Relaxed crystal structures

Ba3Bi2Zn2Sc2O5 (I4/mmm), relaxed in r2SCAN:
{"group": "I4/mmm", "cell": {"a": 4.282, "c": 30.037}, "sites": [["Ba", "2b", 0, 0, 0.5], ["Ba", "4e", 0, 0, 0.3713], ["Sc", "4e", 0, 0, 0.0652], ["Zn", "4d", 0, 0.5, 0.25], ["Bi", "4e", 0, 0, 0.1918], ["O", "2a", 0, 0, 0], ["O", "8g", 0, 0.5, 0.0732]]}

Ba3Mg2Sc2As2O5 (I4/mmm), relaxed in r2SCAN:
{"group": "I4/mmm", "cell": {"a": 4.244, "c": 28.921}, "sites": [["Ba", "2b", 0, 0, 0.5], ["Ba", "4e", 0, 0, 0.3656], ["Sc", "4e", 0, 0, 0.0679], ["Mg", "4d", 0, 0.5, 0.25], ["As", "4e", 0, 0, 0.1953], ["O", "2a", 0, 0, 0], ["O", "8g", 0, 0.5, 0.0765]]}

Bi2Cu4O5 (C2), relaxed in r2SCAN:
{"group": "C2", "cell": {"a": 19.597, "b": 4.048, "c": 3.999, "beta": 96.15}, "sites": [["Cu", "4c", 0.0546, 0.25, 0.2961], ["Cu", "4c", 0.0538, 0.7167, 0.7557], ["Bi", "4c", 0.1869, 0.7891, 0.2591], ["O", "2a", 0, -0.017, 0], ["O", "4c", 0.1197, 0.4787, 0.5675], ["O", "4c", 0.2497, 0.3484, 0.2605]]}

Na2Ba3Bi2Zn2Zr2O7 (I4/mmm), relaxed in r2SCAN:
{"group": "I4/mmm", "cell": {"a": 4.255, "c": 37.721}, "sites": [["Ba", "2b", 0, 0, 0.5], ["Ba", "4e", 0, 0, 0.394], ["Zr", "4e", 0, 0, 0.0563], ["Na", "4e", 0, 0, 0.1725], ["Zn", "4d", 0, 0.5, 0.25], ["Bi", "4e", 0, 0, 0.2974], ["O", "2a", 0, 0, 0], ["O", "8g", 0, 0.5, 0.0556], ["O", "4e", 0, 0, 0.1108]]}

Ca7Bi2SiO6 (Ccce), relaxed in r2SCAN:
{"group": "Ccce", "origin": 1, "cell": {"a": 6.598, "b": 27.423, "c": 6.599}, "sites": [["Ca", "4a", 0, 0, 0], ["Ca", "16i", 0.2022, 0.0967, 0.7021], ["Ca", "8f", 0, 0.1952, 0], ["Si", "4b", 0, 0, 0.5], ["Bi", "8f", 0, 0.3138, 0], ["O", "8f", 0, 0.0987, 0], ["O", "16i", 0.1383, 0.0359, 0.3618]]}

Ca7Bi2SiO6 (Cmcm), relaxed in r2SCAN:
{"group": "Cmcm", "cell": {"a": 6.844, "b": 26.943, "c": 6.847}, "sites": [["Ca", "4c", 0, 0.0479, 0.25], ["Ca", "4c", 0, 0.2549, 0.25], ["Ca", "4c", 0, 0.4466, 0.25], ["Ca", "16h", 0.24, 0.346, 0.009], ["Bi", "4c", 0, 0.569, 0.25], ["Bi", "4c", 0, 0.9307, 0.25], ["Si", "4c", 0, 0.7502, 0.25], ["O", "4c", 0, 0.169, 0.25], ["O", "4c", 0, 0.3626, 0.25], ["O", "8f", 0, 0.2862, 0.5605], ["O", "8g", 0.1896, 0.7865, 0.25]]}

BaCa6Bi2SiO6 (Cmcm), relaxed in r2SCAN:
{"group": "Cmcm", "cell": {"a": 6.939, "b": 27.581, "c": 6.932}, "sites": [["Ba", "4c", 0, 0.0481, 0.25], ["Ca", "4c", 0, 0.2558, 0.25], ["Ca", "4c", 0, 0.4409, 0.25], ["Ca", "16h", 0.2402, 0.3425, 0.0088], ["Bi", "4c", 0, 0.5724, 0.25], ["Bi", "4c", 0, 0.9226, 0.25], ["Si", "4c", 0, 0.75, 0.25], ["O", "4c", 0, 0.1727, 0.25], ["O", "4c", 0, 0.3591, 0.25], ["O", "8f", 0, 0.2853, 0.5614], ["O", "8g", 0.1889, 0.7851, 0.25]]}

BaSrCa5Bi2SiO6 (Cmcm), relaxed in r2SCAN:
{"group": "Cmcm", "cell": {"a": 6.975, "b": 27.834, "c": 6.974}, "sites": [["Ba", "4c", 0, 0.0497, 0.25], ["Ca", "4c", 0, 0.2566, 0.25], ["Sr", "4c", 0, 0.4436, 0.25], ["Ca", "16h", 0.2397, 0.3411, 0.0097], ["Bi", "4c", 0, 0.5754, 0.25], ["Bi", "4c", 0, 0.9224, 0.25], ["Si", "4c", 0, 0.75, 0.25], ["O", "4c", 0, 0.1737, 0.25], ["O", "4c", 0, 0.3556, 0.25], ["O", "8f", 0, 0.2847, 0.562], ["O", "8g", 0.1882, 0.7847, 0.25]]}

BaCa5YBi2AlO6 (Cmcm), relaxed in r2SCAN:
{"group": "Cmcm", "cell": {"a": 6.979, "b": 27.897, "c": 6.97}, "sites": [["Ba", "4c", 0, 0.0462, 0.25], ["Y", "4c", 0, 0.2583, 0.25], ["Ca", "4c", 0, 0.4415, 0.25], ["Ca", "16h", 0.2373, 0.3432, 0.0114], ["Bi", "4c", 0, 0.5721, 0.25], ["Bi", "4c", 0, 0.9227, 0.25], ["Al", "4c", 0, 0.7501, 0.25], ["O", "4c", 0, 0.1792, 0.25], ["O", "4c", 0, 0.3614, 0.25], ["O", "8f", 0, 0.2875, 0.5486], ["O", "8g", 0.202, 0.7873, 0.25]]}

Sr2Ca4Bi2MgSiO6 (Cmcm), relaxed in r2SCAN:
{"group": "Cmcm", "cell": {"a": 6.799, "b": 27.535, "c": 6.804}, "sites": [["Sr", "4c", 0, 0.0465, 0.25], ["Mg", "4c", 0, 0.2605, 0.25], ["Sr", "4c", 0, 0.4439, 0.25], ["Ca", "16h", 0.2425, 0.3394, 0.0064], ["Bi", "4c", 0, 0.5748, 0.25], ["Bi", "4c", 0, 0.9245, 0.25], ["Si", "4c", 0, 0.7502, 0.25], ["O", "4c", 0, 0.1844, 0.25], ["O", "4c", 0, 0.3553, 0.25], ["O", "8f", 0, 0.2831, 0.5521], ["O", "8g", 0.198, 0.7834, 0.25]]}

BaSrCa5Bi2SiO6 (Cmcm), relaxed in PBEsol:
{"group": "Cmcm", "cell": {"a": 6.919, "b": 27.637, "c": 6.917}, "sites": [["Ba", "4c", 0, 0.0497, 0.25], ["Ca", "4c", 0, 0.2559, 0.25], ["Sr", "4c", 0, 0.4443, 0.25], ["Ca", "16h", 0.2397, 0.3419, 0.0096], ["Bi", "4c", 0, 0.5747, 0.25], ["Bi", "4c", 0, 0.9232, 0.25], ["Si", "4c", 0, 0.75, 0.25], ["O", "4c", 0, 0.1729, 0.25], ["O", "4c", 0, 0.3569, 0.25], ["O", "8f", 0, 0.2853, 0.5602], ["O", "8g", 0.19, 0.7853, 0.25]]}

BaSrCa5Bi2SiO6 (Fmm2), relaxed in r2SCAN:
{"group": "Fmm2", "cell": {"a": 6.962, "b": 6.91, "c": 27.694}, "sites": [["Ba", "4a", 0, 0, 0.2], ["Sr", "4a", 0, 0, 0.8102], ["Ca", "4a", 0, 0, 0.004], ["Ca", "8b", 0.25, 0.25, 0.094], ["Ca", "8b", 0.25, 0.25, 0.9091], ["Si", "4a", 0, 0, 0.5012], ["Bi", "4a", 0, 0, 0.6758], ["Bi", "4a", 0, 0, 0.3281], ["O", "4a", 0, 0, 0.0952], ["O", "4a", 0, 0, 0.9019], ["O", "8d", 0.3092, 0, 0.0352], ["O", "8c", 0, 0.306, 0.9676]]}

BaSrCa5Bi2SiO6 (Amm2), relaxed in r2SCAN:
{"group": "Amm2", "cell": {"a": 6.794, "b": 28.205, "c": 6.753}, "sites": [["Ba", "4d", 0, 0.2001, 0], ["Sr", "4e", 0.5, 0.1959, 0.4998], ["Ca", "2a", 0, 0, 0.0267], ["Ca", "2b", 0.5, 0, 0.5253], ["Ca", "8f", 0.2471, 0.0864, 0.2505], ["Ca", "8f", 0.2518, 0.0864, 0.7515], ["Bi", "4d", 0, 0.172, 0.5008], ["Bi", "4e", 0.5, 0.1748, 0.0007], ["Si", "2a", 0, 0, 0.5653], ["Si", "2b", 0.5, 0, 0.066], ["O", "4c", 0.1956, 0, 0.7101], ["O", "4c", 0.3048, 0, 0.211], ["O", "4d", 0, 0.0503, 0.4476], ["O", "4d", 0, 0.0811, 0.9955], ["O", "4e", 0.5, 0.0506, 0.9495], ["O", "4e", 0.5, 0.082, 0.4958]]}

BaSrCa5Bi2SiO6 (Cm), relaxed in r2SCAN:
{"group": "Cm", "cell": {"a": 6.757, "b": 6.794, "c": 14.497, "beta": 103.47}, "sites": [["Ba", "2a", 0.2, 0, 0.4], ["Sr", "2a", 0.8049, 0, 0.6093], ["Ca", "2a", 0.0257, 0, -0.0006], ["Ca", "4b", 0.3375, 0.2478, 0.1728], ["Ca", "4b", 0.1652, 0.2474, 0.8272], ["Bi", "2a", 0.6739, 0, 0.3466], ["Bi", "2a", 0.3281, 0, 0.6534], ["Si", "2a", 0.5658, 0, 0], ["O", "4b", 0.7102, 0.1954, -0.001], ["O", "2a", 0.5021, 0, 0.1016], ["O", "2a", 0.3962, 0, 0.8999], ["O", "2a", 0.0766, 0, 0.1612], ["O", "2a", 0.9132, 0, 0.8346]]}
